Relaxed point defects in ZnSe2Li2 (Pmm2)

Each is one defect in a periodic cell, named by the atoms that it adds and removes. Nearby atoms may have rearranged, and its site needn't be the most stable one. Unless it was free, the lattice is the bulk crystal's, which may come from another functional.

One Se vacancy (Li80Se79Zn40, charge +2), relaxed in r2SCAN+rVV10:
199
Lattice="8.2057 -8.2175 0 -8.2057 -8.2175 0 0 0 -28.8563" pbc="T T T"
Se -0.012 -10.261 -28.844
Se 4.113 -10.261 -28.844
Se -0.012 -6.173 -28.844
Se 4.114 -6.173 -28.843
Zn -3.402 -8.217 -27.773
Zn 7.502 -8.216 -27.771
Zn -4.088 -12.329 -27.469
Zn -0.016 -12.324 -27.469
Zn -4.089 -4.104 -27.469
Zn -0.016 -4.113 -27.468
Zn 0.083 -8.217 -27.426
Zn 4.017 -8.217 -27.426
Se 2.051 -12.483 -26.066
Se -2.052 -12.326 -26.07
Se -2.052 -4.108 -26.07
Se 2.051 -3.95 -26.066
Se 2.05 -8.217 -25.975
Se -1.962 -8.217 -25.913
Se 6.064 -8.217 -25.914
Li -2.11 -14.302 -24.673
Li -1.994 -10.35 -24.671
Li 2.051 -10.362 -24.727
Li -1.994 -6.084 -24.672
Li 2.051 -6.072 -24.727
Li -2.11 -2.132 -24.672
Li -6.154 -10.249 -24.499
Li -6.154 -6.186 -24.501
Li -4.109 -12.317 -24.43
Li 0.006 -12.334 -24.431
Li -4.109 -4.116 -24.43
Li 0.005 -4.099 -24.431
Li 0.119 -8.216 -24.265
Li 3.981 -8.217 -24.264
Li -3.447 -8.217 -23.773
Li 7.546 -8.217 -23.77
Se 0.013 -14.311 -23.009
Se -4.114 -10.34 -23.008
Se 0.006 -10.312 -23.038
Se 4.097 -10.313 -23.036
Se -4.115 -6.093 -23.008
Se 0.006 -6.12 -23.038
Se 4.097 -6.121 -23.037
Se 0.014 -2.122 -23.008
Zn -2.087 -14.34 -21.555
Zn -2.013 -10.307 -21.554
Zn 2.052 -10.292 -21.577
Zn -2.014 -6.121 -21.555
Zn 2.052 -6.139 -21.577
Zn -2.087 -2.092 -21.555
Zn 2.052 -14.356 -21.509
Zn 2.053 -2.073 -21.508
Se -2.043 -8.213 -20.279
Se 2.053 -8.216 -20.28
Se 6.151 -8.217 -20.279
Se -2.05 -12.324 -20.209
Se 2.053 -12.309 -20.211
Se -6.156 -8.214 -20.238
Se -2.052 -4.107 -20.209
Se 2.049 -4.121 -20.21
Zn -4.082 -8.215 -18.866
Zn 0.016 -8.213 -18.878
Zn 4.091 -8.214 -18.878
Zn 8.188 -8.215 -18.864
Zn 0.005 -12.323 -18.827
Zn 4.099 -12.322 -18.826
Zn 0.003 -4.106 -18.827
Zn 4.099 -4.106 -18.827
Se -0.006 -14.387 -17.528
Se -4.098 -10.259 -17.528
Se -0.002 -10.257 -17.534
Se 4.104 -10.256 -17.536
Se -4.097 -6.17 -17.53
Se -0.002 -6.172 -17.534
Se 4.104 -6.173 -17.534
Se -0.005 -2.043 -17.53
Zn -6.155 -10.259 -16.161
Zn -2.049 -10.263 -16.152
Zn 2.052 -10.26 -16.163
Zn 6.15 -10.263 -16.154
Zn -6.155 -6.169 -16.162
Zn -2.048 -6.165 -16.154
Zn 2.051 -6.168 -16.164
Zn 6.149 -6.165 -16.154
Se -2.052 -12.324 -14.828
Se 2.048 -12.325 -14.837
Se -6.155 -8.214 -14.82
Se -2.05 -8.213 -14.817
Se 2.052 -8.214 -14.822
Se 6.154 -8.214 -14.818
Se -2.052 -4.106 -14.827
Se 2.049 -4.107 -14.837
Zn 0 -16.433 -13.468
Zn 0 -12.323 -13.474
Zn 4.097 -12.323 -13.475
Zn -4.103 -8.215 -13.468
Zn 0.004 -8.215 -13.467
Zn 4.101 -8.215 -13.468
Zn 0 -4.106 -13.474
Zn 4.097 -4.106 -13.475
Se 0 -14.377 -12.059
Se -4.103 -10.272 -12.058
Se 0.002 -10.272 -12.058
Se 4.101 -10.271 -12.058
Se -4.103 -6.16 -12.059
Se 0.002 -6.16 -12.058
Se 4.101 -6.16 -12.059
Se 0 -2.054 -12.059
Li 2.052 -14.379 -10.639
Li -2.05 -10.272 -10.637
Li 2.052 -10.272 -10.634
Li -2.051 -6.161 -10.638
Li 2.051 -6.162 -10.634
Li 6.153 -6.161 -10.638
Li -2.053 -2.055 -10.638
Li 2.051 -2.055 -10.638
Li 0.001 -12.325 -10.506
Li -4.101 -8.216 -10.508
Li 0.002 -8.216 -10.506
Li 4.1 -8.216 -10.506
Li 8.204 -8.216 -10.509
Li -4.103 -4.108 -10.508
Li 0.001 -4.108 -10.506
Li 4.103 -4.108 -10.508
Se -2.051 -12.326 -9.059
Se 2.052 -12.325 -9.059
Se -6.154 -8.217 -9.062
Se -2.049 -8.217 -9.058
Se 2.051 -8.217 -9.055
Se 6.152 -8.217 -9.058
Se -2.051 -4.109 -9.059
Se 2.052 -4.11 -9.059
Li 0 -12.324 -7.559
Li 4.103 -12.324 -7.56
Li -2.047 -10.273 -7.583
Li 2.052 -10.273 -7.577
Li 6.15 -10.273 -7.583
Li -4.102 -8.218 -7.564
Li 0.002 -8.218 -7.552
Li 4.101 -8.217 -7.553
Li -6.154 -6.162 -7.588
Li -2.047 -6.161 -7.583
Li 2.052 -6.162 -7.577
Li 6.15 -6.162 -7.583
Li 0 -4.111 -7.559
Li 4.103 -4.112 -7.56
Li 2.052 -2.055 -7.588
Li -0.001 0 -7.566
Se -0.002 -14.376 -6.046
Se -4.101 -10.277 -6.046
Se 0.005 -10.274 -6.033
Se 4.098 -10.274 -6.033
Se -4.101 -6.158 -6.046
Se 0.005 -6.161 -6.033
Se 4.098 -6.161 -6.033
Se -0.002 -2.059 -6.046
Li 2.051 -14.371 -4.57
Li 0.004 -12.329 -4.569
Li -2.049 -10.274 -4.559
Li -4.093 -8.218 -4.606
Li 0.009 -8.218 -4.572
Li 4.093 -8.218 -4.573
Li 8.195 -8.218 -4.606
Li -2.049 -6.161 -4.559
Li 6.152 -6.161 -4.559
Li -4.106 -4.111 -4.57
Li 0.004 -4.106 -4.57
Li 4.099 -4.107 -4.569
Li -2.054 -2.056 -4.559
Li 2.051 -2.064 -4.57
Li 2.052 -10.276 -4.532
Li 2.052 -6.159 -4.532
Se -6.155 -8.217 -3.071
Se -2.051 -12.326 -3.018
Se 2.051 -12.34 -2.985
Se -2.048 -8.218 -3.023
Se 2.051 -8.218 -3.005
Se 6.15 -8.218 -3.023
Se -2.052 -4.109 -3.018
Se 2.051 -4.095 -2.985
Li -8.182 -8.217 -1.69
Li -4.127 -8.217 -1.691
Li -4.087 -12.336 -1.607
Li -0.016 -12.318 -1.606
Li 0.002 -8.217 -1.606
Li 4.1 -8.217 -1.607
Li -4.087 -4.099 -1.607
Li -0.016 -4.118 -1.607
Li -2.051 -10.274 -1.496
Li 2.051 -10.269 -1.451
Li -6.155 -10.225 -1.506
Li -6.155 -6.21 -1.505
Li -2.051 -6.161 -1.496
Li 2.051 -6.167 -1.45
Li 6.153 -6.161 -1.496
Li -2.053 -2.056 -1.496
Se 0.011 -14.421 -0.004
Se -4.115 -10.233 -0.005
Se -4.115 -6.202 -0.005
Se 0.012 -2.015 -0.005

One Se vacancy (Li80Se79Zn40, charge -2), relaxed in r2SCAN+rVV10:
199
Lattice="8.2057 -8.2175 0 -8.2057 -8.2175 0 0 0 -28.8563" pbc="T T T"
Zn -0.039 -12.262 -27.44
Zn 4.142 -12.261 -27.439
Zn 0.054 -8.223 -27.404
Zn 4.056 -8.222 -27.402
Zn -0.04 -4.181 -27.44
Zn 4.143 -4.18 -27.44
Li -6.151 -9.877 -27.109
Li -6.152 -6.572 -27.105
Zn -8.141 -8.226 -26.963
Zn -4.159 -8.226 -26.948
Se 2.051 -12.446 -26.055
Se 2.052 -4 -26.057
Se -2.051 -12.327 -26.002
Se -1.829 -8.22 -25.96
Se 2.054 -8.222 -26
Se 5.94 -8.221 -25.958
Se -2.051 -4.113 -26.002
Li -2.045 -10.258 -24.664
Li 2.053 -10.332 -24.736
Li 6.143 -10.263 -24.665
Li -2.044 -6.182 -24.665
Li 6.142 -6.178 -24.666
Li 2.053 -6.111 -24.736
Li -8.022 -8.218 -24.424
Li -4.322 -8.219 -24.41
Li 0.098 -12.44 -24.348
Li -4.205 -12.214 -24.347
Li 0.043 -8.219 -24.282
Li 4.062 -8.219 -24.282
Li -4.203 -4.224 -24.347
Li 0.101 -3.997 -24.347
Se -0.04 -14.438 -22.985
Se 0.027 -10.331 -22.993
Se 4.076 -10.331 -22.992
Se -4.064 -10.216 -22.981
Se -4.065 -6.22 -22.982
Se 0.026 -6.105 -22.993
Se 4.075 -6.105 -22.992
Se -0.041 -1.997 -22.984
Zn -6.156 -10.249 -21.7
Zn -6.157 -6.178 -21.7
Zn -2.037 -14.381 -21.612
Zn -2.063 -10.263 -21.609
Zn 2.051 -10.304 -21.591
Zn -2.063 -6.162 -21.609
Zn 2.05 -6.127 -21.589
Zn -2.039 -2.046 -21.611
Se 2.049 -12.361 -20.226
Se -2.053 -12.323 -20.214
Se -6.158 -8.214 -20.244
Se -2.021 -8.212 -20.208
Se 2.05 -8.215 -20.235
Se 6.119 -8.213 -20.211
Se -2.051 -4.102 -20.212
Se 2.05 -4.065 -20.224
Zn -0.005 -16.425 -18.92
Zn -4.107 -12.303 -18.891
Zn 0.001 -12.333 -18.89
Zn -4.107 -8.206 -18.921
Zn 0.019 -8.21 -18.873
Zn 4.081 -8.214 -18.876
Zn -4.109 -4.115 -18.892
Zn 0.002 -4.086 -18.889
Se -0.004 -14.384 -17.504
Se 0.006 -10.274 -17.501
Se 4.091 -10.274 -17.501
Se -4.106 -10.249 -17.507
Se -4.104 -6.167 -17.503
Se 0.006 -6.145 -17.502
Se 4.09 -6.148 -17.504
Se -0.004 -2.035 -17.508
Zn -2.059 -14.371 -16.178
Zn 2.048 -14.377 -16.176
Zn -6.157 -10.252 -16.177
Zn -2.053 -10.257 -16.179
Zn 2.047 -10.269 -16.161
Zn 6.148 -10.26 -16.179
Zn -2.05 -6.153 -16.179
Zn 2.048 -6.144 -16.161
Se -2.053 -12.315 -14.796
Se 2.048 -12.326 -14.789
Se -6.155 -8.207 -14.787
Se -2.053 -8.206 -14.795
Se 2.05 -8.207 -14.79
Se 6.145 -8.208 -14.793
Se -2.055 -4.099 -14.797
Se 2.049 -4.09 -14.79
Zn -0.007 -16.426 -13.458
Zn -4.103 -12.313 -13.458
Zn -0.006 -12.319 -13.457
Zn 4.102 -12.319 -13.458
Zn -4.102 -8.208 -13.456
Zn -0.003 -8.208 -13.457
Zn 4.098 -8.208 -13.454
Zn -0.005 -4.097 -13.458
Se -0.002 -14.374 -12.016
Se -4.102 -10.264 -12.015
Se -0.001 -10.267 -12.017
Se 4.103 -10.266 -12.017
Se -4.102 -6.156 -12.016
Se -0.001 -6.154 -12.017
Se 4.103 -6.154 -12.017
Se -0.002 -2.047 -12.015
Li -2.052 -14.377 -10.593
Li 2.051 -14.377 -10.594
Li -6.154 -10.269 -10.594
Li -2.051 -10.269 -10.593
Li 2.051 -10.27 -10.596
Li 6.154 -10.269 -10.593
Li -2.051 -6.159 -10.593
Li 2.051 -6.159 -10.596
Li 0.002 -16.43 -10.474
Li -4.102 -12.321 -10.471
Li 0 -12.322 -10.471
Li 4.103 -12.321 -10.471
Li -4.103 -8.212 -10.473
Li -0.002 -8.213 -10.476
Li 4.105 -8.213 -10.475
Li 0 -4.104 -10.471
Se -2.05 -12.325 -9.027
Se 2.052 -12.324 -9.027
Se -6.153 -8.216 -9.031
Se -2.054 -8.216 -9.033
Se 2.052 -8.216 -9.035
Se 6.158 -8.216 -9.033
Se -2.051 -4.108 -9.027
Se 2.052 -4.108 -9.027
Li -2.044 -14.383 -7.525
Li 0.001 -12.327 -7.5
Li -6.153 -10.27 -7.523
Li -2.056 -10.269 -7.524
Li 2.053 -10.268 -7.528
Li -8.202 -8.219 -7.499
Li -4.104 -8.219 -7.499
Li -0.002 -8.219 -7.51
Li 4.108 -8.219 -7.511
Li -6.153 -6.165 -7.523
Li -2.056 -6.166 -7.524
Li 2.053 -6.167 -7.528
Li -4.102 -4.11 -7.5
Li 0.001 -4.11 -7.5
Li 4.104 -4.11 -7.5
Li -2.044 -2.052 -7.525
Se 0.006 -14.389 -6.023
Se -4.105 -10.267 -6.024
Se -0.007 -10.265 -6.032
Se 4.113 -10.265 -6.033
Se -4.105 -6.172 -6.023
Se -0.006 -6.174 -6.032
Se 4.113 -6.174 -6.033
Se 0.005 -2.05 -6.024
Li -0.004 -12.323 -4.524
Li -2.06 -10.266 -4.476
Li 2.053 -10.258 -4.512
Li -8.189 -8.221 -4.466
Li -4.116 -8.221 -4.466
Li -0.019 -8.221 -4.494
Li 4.125 -8.221 -4.495
Li -6.152 -6.171 -4.475
Li -2.06 -6.177 -4.476
Li 2.054 -6.186 -4.512
Li 6.166 -6.176 -4.476
Li -4.095 -4.106 -4.524
Li -0.004 -4.118 -4.524
Li 4.11 -4.118 -4.525
Li 2.053 -2.055 -4.476
Li -2.039 -2.05 -4.476
Se 2.054 -12.298 -3.063
Se 2.054 -4.146 -3.064
Se -2.05 -12.33 -3.041
Se -6.153 -8.222 -2.973
Se -2.077 -8.222 -2.987
Se 2.054 -8.222 -3.029
Se 6.183 -8.222 -2.989
Se -2.05 -4.114 -3.041
Li 0.009 -12.298 -1.567
Li 4.097 -12.301 -1.565
Li 0.009 -4.148 -1.568
Li 4.097 -4.146 -1.566
Li 2.053 -14.311 -1.466
Li -0.013 -8.223 -1.546
Li 4.121 -8.223 -1.546
Li 2.053 -2.135 -1.467
Li -2.021 -14.369 -1.401
Li -2.079 -10.293 -1.398
Li 2.055 -10.27 -1.432
Li -8.179 -8.222 -1.376
Li -4.127 -8.223 -1.374
Li -2.079 -6.153 -1.397
Li 2.055 -6.176 -1.432
Li -2.021 -2.078 -1.402
Se 0.023 -14.289 -0.027
Se -4.125 -10.372 -0.026
Se 0.007 -10.251 -0.035
Se 4.101 -10.251 -0.034
Se 0.007 -6.194 -0.034
Se 4.101 -6.194 -0.033
Se -4.125 -6.073 -0.024
Se 0.023 -2.156 -0.029

One Se vacancy (Li80Se79Zn40, charge +1, atomic moments summing to 0.4 μB), relaxed in r2SCAN+rVV10:
199
Lattice="8.2057 -8.2175 0 -8.2057 -8.2175 0 0 0 -28.8563" pbc="T T T"
Se -0.017 -10.27 -28.841
Se 4.12 -10.27 -28.84
Se -0.017 -6.166 -28.84
Se 4.12 -6.166 -28.84
Zn -3.09 -8.218 -27.965
Zn 7.195 -8.218 -27.963
Zn 0.012 -12.34 -27.493
Zn -4.115 -4.123 -27.493
Zn 0.012 -4.095 -27.493
Zn 4.091 -4.095 -27.492
Zn 0.04 -8.218 -27.437
Zn 4.063 -8.218 -27.436
Se -2.051 -12.326 -26.078
Se -2.051 -4.108 -26.079
Se 2.051 -12.469 -26.033
Se 2.051 -8.217 -26.002
Se 2.052 -3.965 -26.033
Se -1.963 -8.217 -25.863
Se 6.066 -8.217 -25.863
Li -2.104 -14.297 -24.692
Li -2 -10.355 -24.692
Li 2.052 -10.344 -24.737
Li -1.999 -6.079 -24.693
Li 2.052 -6.09 -24.737
Li -2.103 -2.137 -24.692
Li -6.154 -10.228 -24.538
Li -6.154 -6.206 -24.538
Li 0.004 -12.329 -24.443
Li -4.106 -4.111 -24.442
Li 0.004 -4.105 -24.443
Li 4.099 -4.105 -24.442
Li 0.097 -8.217 -24.314
Li 4.005 -8.217 -24.313
Li -3.42 -8.217 -23.751
Li 7.522 -8.216 -23.748
Se 0.016 -14.306 -23.003
Se -4.118 -10.344 -23.002
Se 0.009 -10.304 -23.033
Se 4.095 -10.304 -23.032
Se -4.118 -6.089 -23.002
Se 0.009 -6.129 -23.033
Se 4.095 -6.129 -23.032
Se 0.016 -2.126 -23.003
Zn -2.086 -14.34 -21.579
Zn -2.013 -10.305 -21.579
Zn 2.052 -10.292 -21.594
Zn -2.014 -6.124 -21.579
Zn 2.052 -6.138 -21.594
Zn -2.087 -2.089 -21.579
Zn 2.052 -14.352 -21.53
Zn 2.052 -2.078 -21.53
Se -2.048 -8.215 -20.283
Se 2.052 -8.215 -20.278
Se 6.153 -8.214 -20.283
Se -2.05 -12.323 -20.216
Se 2.051 -12.311 -20.211
Se -6.154 -8.215 -20.242
Se -2.05 -4.107 -20.217
Se 2.051 -4.119 -20.211
Zn -4.084 -8.216 -18.872
Zn 0.011 -8.215 -18.89
Zn 4.093 -8.215 -18.889
Zn 8.188 -8.216 -18.871
Zn 0.004 -12.32 -18.84
Zn 4.101 -12.32 -18.843
Zn 0.003 -4.107 -18.841
Zn 4.101 -4.107 -18.844
Se -0.004 -14.383 -17.526
Se -4.099 -10.262 -17.525
Se -0.003 -10.256 -17.528
Se 4.105 -10.256 -17.527
Se -4.1 -6.167 -17.526
Se -0.002 -6.172 -17.528
Se 4.104 -6.173 -17.53
Se -0.003 -2.047 -17.524
Zn -6.154 -10.26 -16.167
Zn -2.049 -10.262 -16.16
Zn 2.052 -10.259 -16.171
Zn 6.152 -10.262 -16.16
Zn -6.155 -6.167 -16.166
Zn -2.049 -6.165 -16.159
Zn 2.051 -6.168 -16.169
Zn 6.15 -6.165 -16.159
Se -2.052 -12.321 -14.829
Se 2.05 -12.32 -14.839
Se -6.153 -8.215 -14.821
Se -2.053 -8.215 -14.817
Se 2.053 -8.215 -14.823
Se 6.15 -8.215 -14.817
Se -2.053 -4.104 -14.83
Se 2.048 -4.106 -14.838
Zn 0 -16.432 -13.469
Zn 0.001 -12.323 -13.473
Zn 4.097 -12.323 -13.473
Zn -4.104 -8.215 -13.467
Zn 0.002 -8.215 -13.469
Zn 4.1 -8.215 -13.466
Zn 0 -4.106 -13.473
Zn 4.097 -4.106 -13.474
Se 0 -14.377 -12.056
Se -4.104 -10.271 -12.056
Se 0.001 -10.271 -12.056
Se 4.101 -10.271 -12.056
Se -4.104 -6.16 -12.056
Se 0.001 -6.16 -12.056
Se 4.101 -6.16 -12.056
Se 0 -2.054 -12.056
Li 2.051 -14.378 -10.628
Li -2.051 -10.272 -10.628
Li 2.051 -10.271 -10.626
Li -2.052 -6.161 -10.628
Li 2.051 -6.162 -10.625
Li 6.153 -6.161 -10.628
Li -2.053 -2.054 -10.628
Li 2.051 -2.055 -10.628
Li 0 -12.325 -10.498
Li 4.103 -12.325 -10.499
Li -4.102 -8.216 -10.499
Li 0.001 -8.216 -10.498
Li 4.101 -8.216 -10.497
Li 8.204 -8.216 -10.5
Li 0 -4.108 -10.498
Li 4.103 -4.108 -10.499
Se -2.052 -12.326 -9.057
Se 2.051 -12.324 -9.058
Se -6.155 -8.217 -9.06
Se -2.05 -8.217 -9.057
Se 2.051 -8.217 -9.055
Se 6.152 -8.217 -9.057
Se -2.052 -4.108 -9.057
Se 2.051 -4.11 -9.058
Li 2.051 -14.379 -7.573
Li -2.048 -10.272 -7.567
Li 2.051 -10.272 -7.563
Li 6.151 -10.272 -7.567
Li -2.048 -6.162 -7.567
Li 2.051 -6.163 -7.563
Li 6.151 -6.162 -7.568
Li 2.051 -2.056 -7.573
Li 0.001 -12.323 -7.545
Li 4.102 -12.323 -7.545
Li -4.103 -8.218 -7.549
Li 0.001 -8.217 -7.539
Li 4.101 -8.217 -7.539
Li 0 -4.112 -7.545
Li 4.102 -4.112 -7.545
Li 0 0 -7.549
Se -0.001 -14.376 -6.048
Se -4.103 -10.277 -6.048
Se 0.005 -10.273 -6.036
Se 4.098 -10.272 -6.036
Se -4.103 -6.158 -6.048
Se 0.005 -6.163 -6.036
Se 4.098 -6.163 -6.036
Se -0.001 -2.06 -6.048
Li 0.004 -12.327 -4.554
Li 4.098 -12.327 -4.554
Li -4.096 -8.218 -4.588
Li 0.008 -8.218 -4.553
Li 4.095 -8.218 -4.553
Li 8.199 -8.218 -4.588
Li 0.004 -4.109 -4.554
Li 4.098 -4.109 -4.554
Li 2.051 -14.37 -4.55
Li -2.051 -10.275 -4.545
Li 2.051 -10.273 -4.516
Li -2.051 -6.161 -4.545
Li 2.051 -6.163 -4.516
Li 6.153 -6.161 -4.545
Li -2.053 -2.057 -4.545
Li 2.051 -2.066 -4.55
Se -6.155 -8.218 -3.065
Se -2.051 -12.327 -3.028
Se 2.051 -12.333 -3.005
Se -2.052 -8.218 -3.044
Se 2.051 -8.218 -2.994
Se 6.155 -8.218 -3.044
Se -2.052 -4.109 -3.028
Se 2.051 -4.102 -3.005
Li -8.182 -8.218 -1.66
Li -4.127 -8.218 -1.66
Li -4.088 -12.316 -1.588
Li -0.015 -12.337 -1.588
Li -0.018 -8.218 -1.581
Li 4.12 -8.218 -1.582
Li -4.088 -4.12 -1.588
Li -0.015 -4.098 -1.589
Li -2.043 -14.381 -1.478
Li -2.06 -10.272 -1.478
Li -6.154 -10.242 -1.484
Li -6.154 -6.194 -1.483
Li -2.06 -6.163 -1.478
Li -2.043 -2.055 -1.478
Li 2.051 -10.278 -1.429
Li 2.051 -6.158 -1.429
Se 0.013 -14.398 -0.006
Se -4.116 -10.256 -0.007
Se -4.115 -6.18 -0.006
Se 0.012 -2.038 -0.007

One Se vacancy (Li80Se79Zn40, charge -1, atomic moments summing to 0.5 μB), relaxed in r2SCAN+rVV10:
199
Lattice="8.2057 -8.2175 0 -8.2057 -8.2175 0 0 0 -28.8563" pbc="T T T"
Se 0.023 -14.34 -28.84
Se -4.122 -10.323 -28.841
Se -4.123 -6.123 -28.841
Se 0.023 -2.105 -28.84
Zn -0.041 -12.248 -27.402
Zn 4.146 -12.249 -27.403
Zn 0.03 -8.221 -27.398
Zn 4.075 -8.22 -27.398
Zn -0.04 -4.199 -27.404
Zn 4.145 -4.198 -27.405
Li -6.152 -9.969 -27.163
Li -6.153 -6.478 -27.162
Zn -8.164 -8.223 -27.149
Zn -4.144 -8.223 -27.147
Se 2.052 -12.429 -26.052
Se 2.053 -4.017 -26.054
Se -2.052 -12.328 -26
Se -1.935 -8.22 -25.994
Se 2.052 -8.222 -26.011
Se 6.04 -8.22 -25.993
Se -2.049 -4.112 -26
Li 2.051 -10.319 -24.703
Li 2.051 -6.124 -24.703
Li -2.054 -10.264 -24.636
Li 6.154 -10.266 -24.636
Li -2.053 -6.175 -24.636
Li 6.154 -6.174 -24.636
Li -8.024 -8.218 -24.442
Li -4.3 -8.218 -24.44
Li 0.103 -12.432 -24.314
Li 0.019 -8.219 -24.29
Li 4.082 -8.219 -24.29
Li -4.207 -4.215 -24.314
Li 0.108 -4.004 -24.313
Li 3.995 -4.004 -24.313
Se -0.033 -14.447 -23.003
Se 0.017 -10.318 -23.011
Se 4.083 -10.318 -23.011
Se -4.072 -10.205 -23.003
Se -4.073 -6.23 -23.003
Se 0.016 -6.117 -23.011
Se 4.084 -6.118 -23.011
Se -0.034 -1.987 -23.002
Zn -6.156 -10.244 -21.693
Zn -6.156 -6.184 -21.69
Zn -2.025 -14.386 -21.603
Zn -2.079 -10.261 -21.603
Zn 2.05 -10.293 -21.593
Zn -2.08 -6.167 -21.601
Zn 2.05 -6.133 -21.591
Zn -2.026 -2.043 -21.604
Se 2.048 -12.353 -20.246
Se -2.053 -12.322 -20.228
Se -6.158 -8.216 -20.247
Se -2.023 -8.215 -20.21
Se 2.049 -8.214 -20.242
Se 6.121 -8.215 -20.213
Se -2.052 -4.102 -20.226
Se 2.049 -4.068 -20.244
Zn -0.002 -16.424 -18.913
Zn -4.109 -12.306 -18.893
Zn 0.002 -12.328 -18.893
Zn 4.095 -12.329 -18.893
Zn -4.109 -8.206 -18.914
Zn 0.016 -8.208 -18.873
Zn 4.082 -8.212 -18.876
Zn 0.002 -4.089 -18.892
Se -0.003 -14.38 -17.513
Se 0.005 -10.27 -17.511
Se 4.091 -10.271 -17.509
Se -4.106 -10.25 -17.515
Se -4.104 -6.166 -17.51
Se 4.09 -6.151 -17.511
Se 0.006 -6.147 -17.51
Se -0.003 -2.037 -17.518
Zn -2.057 -14.368 -16.179
Zn 2.048 -14.373 -16.177
Zn -6.158 -10.254 -16.177
Zn -2.052 -10.258 -16.179
Zn 2.047 -10.269 -16.161
Zn 6.15 -10.26 -16.179
Zn -2.051 -6.15 -16.181
Zn 2.047 -6.143 -16.163
Se -2.053 -12.315 -14.796
Se 2.048 -12.325 -14.79
Se -6.152 -8.205 -14.794
Se -2.055 -8.204 -14.801
Se 2.051 -8.207 -14.796
Se 6.145 -8.206 -14.798
Se -2.054 -4.1 -14.798
Se 2.048 -4.091 -14.791
Zn -0.005 -16.426 -13.462
Zn -4.104 -12.313 -13.46
Zn -0.006 -12.319 -13.459
Zn 4.102 -12.319 -13.46
Zn -4.102 -8.207 -13.46
Zn -0.003 -8.208 -13.461
Zn 4.099 -8.208 -13.458
Zn -0.005 -4.097 -13.46
Se -0.002 -14.375 -12.014
Se -4.102 -10.264 -12.014
Se -0.001 -10.266 -12.015
Se 4.103 -10.266 -12.016
Se -4.102 -6.157 -12.014
Se -0.001 -6.155 -12.016
Se 4.103 -6.154 -12.016
Se -0.002 -2.047 -12.013
Li -2.052 -14.377 -10.597
Li 2.051 -14.378 -10.598
Li -6.154 -10.269 -10.597
Li -2.051 -10.269 -10.596
Li 2.052 -10.269 -10.599
Li 6.154 -10.269 -10.597
Li -2.051 -6.16 -10.597
Li 2.052 -6.16 -10.599
Li 0.001 -16.43 -10.475
Li -4.102 -12.321 -10.474
Li 0 -12.322 -10.474
Li 4.103 -12.322 -10.475
Li -4.103 -8.213 -10.474
Li -0.001 -8.213 -10.477
Li 4.104 -8.213 -10.476
Li 0 -4.104 -10.474
Se -2.05 -12.325 -9.015
Se 2.052 -12.325 -9.015
Se -6.153 -8.216 -9.016
Se -2.052 -8.216 -9.017
Se 2.052 -8.217 -9.018
Se 6.156 -8.217 -9.017
Se -2.051 -4.108 -9.015
Se 2.052 -4.108 -9.015
Li -2.047 -14.382 -7.527
Li 0.001 -12.327 -7.503
Li -2.053 -10.271 -7.527
Li 2.053 -10.27 -7.528
Li -4.102 -8.219 -7.502
Li -0.001 -8.219 -7.508
Li 4.106 -8.219 -7.509
Li -6.153 -6.164 -7.526
Li -2.053 -6.165 -7.527
Li 2.053 -6.166 -7.528
Li -4.101 -4.11 -7.504
Li 0.001 -4.111 -7.503
Li 4.105 -4.111 -7.503
Li -2.047 -2.054 -7.527
Li 2.053 -2.055 -7.526
Li 0.002 -0.002 -7.503
Se 0.003 -14.385 -6.006
Se -4.103 -10.272 -6.006
Se -0.005 -10.27 -6.01
Se 4.11 -10.27 -6.01
Se -4.103 -6.168 -6.006
Se -0.005 -6.17 -6.01
Se 4.11 -6.17 -6.01
Se 0.003 -2.055 -6.006
Li -0.003 -12.326 -4.515
Li -2.056 -10.273 -4.479
Li 2.053 -10.267 -4.504
Li -8.196 -8.221 -4.491
Li -4.109 -8.221 -4.491
Li -0.012 -8.221 -4.504
Li 4.118 -8.221 -4.504
Li -6.152 -6.167 -4.488
Li -2.056 -6.171 -4.479
Li 2.053 -6.177 -4.504
Li 6.162 -6.171 -4.48
Li -4.096 -4.109 -4.516
Li -0.003 -4.116 -4.516
Li 4.11 -4.116 -4.516
Li -2.043 -2.055 -4.48
Li 2.053 -2.059 -4.488
Se -2.049 -12.331 -3.002
Se 2.053 -12.314 -3.024
Se -6.152 -8.222 -2.979
Se -2.072 -8.222 -2.982
Se 2.053 -8.223 -3.012
Se 6.179 -8.222 -2.982
Se -2.049 -4.113 -3.002
Se 2.053 -4.131 -3.025
Li -0.007 -8.223 -1.55
Li 4.114 -8.224 -1.55
Li 2.053 -14.346 -1.465
Li 0.01 -12.307 -1.545
Li 4.097 -12.308 -1.545
Li -8.186 -8.223 -1.454
Li -4.119 -8.223 -1.454
Li 0.01 -4.14 -1.546
Li 4.097 -4.139 -1.546
Li 2.053 -2.1 -1.465
Li -2.028 -14.382 -1.403
Li -2.07 -10.281 -1.402
Li 2.054 -10.269 -1.426
Li -2.071 -6.165 -1.402
Li 2.054 -6.178 -1.427
Li -2.029 -2.064 -1.403
Se 0.002 -10.256 -0.02
Se 4.105 -10.256 -0.02
Se 0.002 -6.189 -0.022
Se 4.106 -6.189 -0.022
